Relaxed structures from a DFT study of these cases:
- MoCl5 adsorbed on a full inhibitor layer of benzoic acid (bound by PhCOOH + NH2* → C7H5O2* + NH3; 4.3 per nm²) on amorphous Si3N4 with 4.3 NH2 and 4.3 NH per nm²
- the reaction N-H* + MoCl5 → N-MoCl4* + HCl at a full inhibitor layer of benzoic acid (bound by PhCOOH + NH2* → C7H5O2* + NH3; 4.3 per nm²) on amorphous Si3N4 with 4.3 NH2 and 4.3 NH per nm²
- the reaction [C7H5O2]* + MoCl5 → Cl* + [C7H5O2]MoCl4 at a full inhibitor layer of benzoic acid (bound by PhCOOH + NH2* → C7H5O2* + NH3; 4.3 per nm²) on amorphous Si3N4 with 4.3 NH2 and 4.3 NH per nm²
- MoCl5 adsorbed on a full inhibitor layer of benzoic acid (bound by PhCOOH + NH2* → C7H5O2* + NH3; 4.3 per nm²), less one molecule per cell, on amorphous Si3N4 with 4.3 NH2 and 4.3 NH per nm²
- the reaction N-H* + MoCl5 → N-MoCl4* + HCl at a full inhibitor layer of benzoic acid (bound by PhCOOH + NH2* → C7H5O2* + NH3; 4.3 per nm²), less one molecule per cell, on amorphous Si3N4 with 4.3 NH2 and 4.3 NH per nm²
- the reaction [C7H5O2]* + MoCl5 → Cl* + [C7H5O2]MoCl4 at a full inhibitor layer of benzoic acid (bound by PhCOOH + NH2* → C7H5O2* + NH3; 4.3 per nm²), less one molecule per cell, on amorphous Si3N4 with 4.3 NH2 and 4.3 NH per nm²

They can include metastable forms and reference structures, such as a clean host or a free molecule. Learned potentials proposed many of the starting structures, and made any amorphous part.

A slab (C28Cl5H40MoN42O8Si31, net moment 1 μB), relaxed in r2SCAN+rVV10 with the first 39 atoms held:
155
Lattice="10.7284 0 0 0.5929 10.8538 0 0 0 30" pbc="T T F"
H 2.188 4.547 6
H 5.754 2.33 6.18
H 10.494 4.261 6.169
H 3.997 7.335 6.398
H 6.981 8.052 6.418
H 3.483 2.948 6.589
H 6.258 10.457 6.727
H 5.228 4.859 6.786
Si 1.007 4.577 6.898
H 1.956 8.568 7.009
H 10.335 1.802 7.178
N 3.734 6.919 7.282
Si 5.192 1.868 7.478
N 3.711 2.662 7.536
N 8.811 6.255 7.483
H 2.967 10.382 7.474
N 5.474 0.144 7.553
H 8.732 0.884 7.606
H 11.187 8.916 7.608
N 0.959 6.191 7.706
Si 7.428 7.49 7.714
N 8.138 0.096 7.828
Si 4.791 5.75 7.882
Si 2.231 7.385 7.867
N 10.335 8.554 8.019
N 1.193 3.546 8.275
Si 10.277 6.88 8.401
N 3.258 10.443 8.433
Si 10.619 2.415 8.501
N 6.178 6.616 8.522
Si 6.697 0.455 8.707
N 6.376 2.136 8.839
Si 2.889 3.427 8.774
Si 9.291 9.658 8.783
Si 8.696 4.95 8.914
N 7.897 8.588 8.904
N 9.094 3.269 8.985
N 3.942 4.813 9.137
N 2.371 7.853 9.543
Si 2.262 0.797 9.615
N 0.542 1.152 9.582
Si 3.477 9.261 9.637
Si 7.493 3.033 9.839
N 9.802 5.959 9.783
N 7.27 4.74 9.883
N 3.085 2.266 9.992
N 4.974 8.641 10.02
Si 6.631 8.919 10.031
Si 6.419 6.197 10.215
N 7.106 10.529 10.332
N 9.65 10.538 10.307
Si 3.931 5.088 10.829
N 3.412 10.563 10.809
Si 10.526 0.268 10.913
Si 1.962 7.071 11.106
N 7.022 7.593 11.093
N 5.006 6.288 11.233
N 2.3 5.339 11.267
Si 10.029 5.749 11.446
N 7.758 2.47 11.474
Si 8.431 10.32 11.492
Si 3.668 2.454 11.606
Si 4.705 7.939 11.634
N 0.96 9.682 11.621
N 4.654 3.8 11.656
N 11.105 7.055 11.743
N 10.523 4.106 11.806
N 3.035 7.995 12.144
N 4.74 1.256 12.163
N 10.475 1.365 12.31
Si 9.407 2.794 12.321
Si 1.441 4.238 12.312
N 8.961 8.848 12.327
Si 4.373 10.704 12.255
Si 10.634 8.565 12.439
Si 6.434 1.711 12.488
N 8.693 5.995 12.478
Si 7.944 7.493 12.497
N 2.214 2.695 12.55
H 4.846 4.12 12.605
N 5.27 9.283 12.6
N 7.381 0.36 12.868
Si 2.13 9.35 12.859
Si 1.294 1.377 13.179
H 8.6 5.313 13.232
N 2.931 10.829 13.313
H 5.627 9.189 13.54
H 7.803 10.659 13.694
O 1.321 4.927 13.846
O 6.257 2.663 13.875
N 8.995 3.349 13.887
O 7.055 7.616 13.929
N 0.853 8.795 13.874
O 3.529 5.164 14.198
H 8.304 2.88 14.451
H 9.785 3.608 14.466
C 2.384 5.275 14.594
H 0.889 8.169 14.665
O 5.502 0.877 15.023
C 5.856 2.038 15.012
C 7.742 7.795 15.085
Cl 0.993 1.957 15.199
H 6.41 4.723 15.222
O 8.926 7.553 15.171
H 5.025 8.174 15.191
H 10.615 5.577 15.664
Cl 8.827 0.365 15.761
C 2.012 5.78 15.932
C 5.546 8.511 16.079
C 5.972 2.871 16.225
C 6.291 4.23 16.179
C 6.927 8.346 16.188
C 0.681 5.835 16.35
H 4.059 6.076 16.473
C 3.033 6.141 16.811
H 3.762 9.219 17.03
Cl 1.22 9.598 17.019
C 4.831 9.078 17.123
Mo 10.38 0.82 17.33
H 6.691 5.99 17.341
C 6.443 4.935 17.366
H 8.661 8.599 17.424
C 7.587 8.727 17.361
H 5.571 1.172 17.457
C 5.807 2.229 17.455
Cl 9.566 2.985 17.605
C 0.381 6.22 17.648
O 2.375 3.263 17.657
H 10.075 6.249 17.969
O 1.252 1.38 18.122
C 2.727 6.536 18.102
C 5.488 9.455 18.288
C 6.864 9.272 18.41
C 2.04 2.444 18.463
C 1.402 6.562 18.526
C 5.968 2.937 18.633
C 6.286 4.291 18.588
H 3.525 6.823 18.778
H 4.925 9.898 19.103
Cl 9.285 0.11 19.184
H 7.375 9.571 19.317
H 6.424 4.846 19.509
H 1.163 6.867 19.539
H 5.859 2.434 19.586
H 3.364 4.334 19.7
C 2.411 2.432 19.893
H 1.515 0.531 20.35
C 3.119 3.531 20.384
C 2.073 1.375 20.738
C 3.489 3.567 21.718
C 2.454 1.416 22.072
H 4.038 4.419 22.103
C 3.16 2.51 22.561
H 2.196 0.597 22.732
H 3.452 2.54 23.604

A slab (C21ClH35N42O6Si31), relaxed in r2SCAN+rVV10 with the first 39 atoms held:
136
Lattice="10.7284 0 0 0.5929 10.8538 0 0 0 30" pbc="T T F"
H 2.188 4.547 6
H 5.754 2.33 6.18
H 10.494 4.261 6.169
H 3.997 7.335 6.398
H 6.981 8.052 6.417
H 3.483 2.948 6.589
H 6.258 10.457 6.727
H 5.228 4.859 6.786
Si 1.007 4.577 6.898
H 1.956 8.568 7.009
H 10.335 1.802 7.178
N 3.734 6.919 7.282
Si 5.192 1.868 7.478
N 3.711 2.662 7.536
N 8.811 6.255 7.483
H 2.967 10.382 7.474
N 5.474 0.144 7.553
H 8.732 0.884 7.606
H 11.187 8.916 7.608
N 0.959 6.191 7.706
Si 7.428 7.49 7.714
N 8.138 0.096 7.828
Si 4.791 5.75 7.882
Si 2.231 7.385 7.867
N 10.335 8.554 8.019
N 1.193 3.546 8.275
Si 10.277 6.88 8.401
N 3.258 10.443 8.433
Si 10.619 2.415 8.501
N 6.178 6.616 8.522
Si 6.697 0.455 8.707
N 6.376 2.136 8.839
Si 2.889 3.427 8.774
Si 9.291 9.658 8.783
Si 8.696 4.95 8.914
N 7.897 8.588 8.904
N 9.094 3.269 8.985
N 3.942 4.813 9.137
N 2.371 7.853 9.543
Si 2.256 0.796 9.614
N 0.536 1.143 9.573
Si 3.479 9.262 9.635
Si 7.494 3.032 9.834
N 9.8 5.961 9.785
N 7.272 4.739 9.887
N 3.079 2.265 9.991
N 4.978 8.644 10.023
Si 6.638 8.917 10.037
Si 6.419 6.197 10.211
N 7.108 10.529 10.343
N 9.648 10.515 10.321
Si 3.931 5.092 10.828
N 3.404 10.561 10.806
Si 10.525 0.263 10.914
Si 1.961 7.074 11.11
N 7.045 7.581 11.079
N 5.007 6.293 11.234
N 2.301 5.342 11.274
Si 10.034 5.75 11.447
N 7.759 2.459 11.459
Si 8.429 10.315 11.514
Si 3.662 2.454 11.607
Si 4.7 7.945 11.633
N 0.956 9.678 11.632
N 4.65 3.801 11.651
N 11.103 7.058 11.749
N 10.52 4.103 11.79
N 4.743 1.258 12.16
N 3.034 7.991 12.154
Si 4.369 10.707 12.248
N 10.48 1.364 12.293
Si 9.415 2.779 12.298
Si 1.438 4.223 12.3
N 8.948 8.842 12.381
Si 6.436 1.715 12.481
N 8.724 6.004 12.513
Si 7.931 7.477 12.504
Si 10.633 8.565 12.455
N 2.213 2.691 12.551
H 4.85 4.113 12.6
N 5.279 9.29 12.591
N 7.39 0.374 12.891
Si 2.132 9.357 12.863
Si 1.286 1.383 13.22
H 8.569 5.276 13.211
N 2.94 10.83 13.312
H 5.498 9.175 13.572
H 7.828 10.682 13.727
O 6.258 2.711 13.84
O 1.298 4.909 13.839
N 8.996 3.332 13.87
O 6.926 7.507 13.856
N 0.862 8.796 13.891
O 3.5 4.976 14.297
H 8.382 2.767 14.436
H 9.805 3.589 14.423
C 2.346 5.151 14.637
H 0.923 8.142 14.658
H 4.629 7.562 14.839
C 5.787 2.166 14.984
O 5.424 1.01 15.059
C 7.357 7.76 15.107
Cl 0.839 1.813 15.192
H 6.994 4.615 15.186
H 10.638 6.121 15.418
O 8.508 7.589 15.45
C 4.938 8.177 15.678
C 1.945 5.661 15.968
C 6.296 8.314 15.981
C 5.835 3.082 16.147
C 6.534 4.291 16.111
C 0.654 6.139 16.206
H 2.934 8.702 16.239
C 3.988 8.799 16.474
H 3.895 5.311 16.777
C 2.898 5.68 16.986
C 6.689 9.04 17.107
H 4.694 1.717 17.328
C 5.232 2.657 17.332
C 6.662 5.046 17.271
H 7.233 5.966 17.254
H 7.747 9.135 17.323
C 11.06 6.663 17.451
H 10.066 7.061 17.614
C 4.385 9.544 17.578
C 5.734 9.653 17.902
C 2.562 6.174 18.236
H 3.637 10.039 18.188
C 5.336 3.43 18.477
C 6.064 4.617 18.451
C 1.283 6.675 18.466
H 6.042 10.232 18.765
H 3.304 6.187 19.026
H 4.858 3.106 19.394
H 6.165 5.211 19.352
H 1.029 7.079 19.44

A molecule (C7Cl4H5MoO2, net moment 1 μB), relaxed in r2SCAN+rVV10:
19
C7Cl4H5MoO2
O -0.083 -0.774 -1.783
C -0.474 -0.538 -0.589
O -1.574 -1.11 -0.275
C 0.268 0.305 0.332
C -0.222 0.517 1.623
C 0.489 1.321 2.497
C 1.681 1.911 2.086
C 2.168 1.699 0.799
C 1.464 0.897 -0.083
H -1.15 0.048 1.922
H 0.118 1.491 3.5
H 2.234 2.54 2.772
H 3.095 2.162 0.487
H 1.824 0.718 -1.088
Mo -1.752 -1.992 -2.172
Cl -1.011 -2.364 -4.253
Cl -0.526 -3.779 -1.356
Cl -2.874 -0.083 -2.853
Cl -3.675 -2.968 -1.566
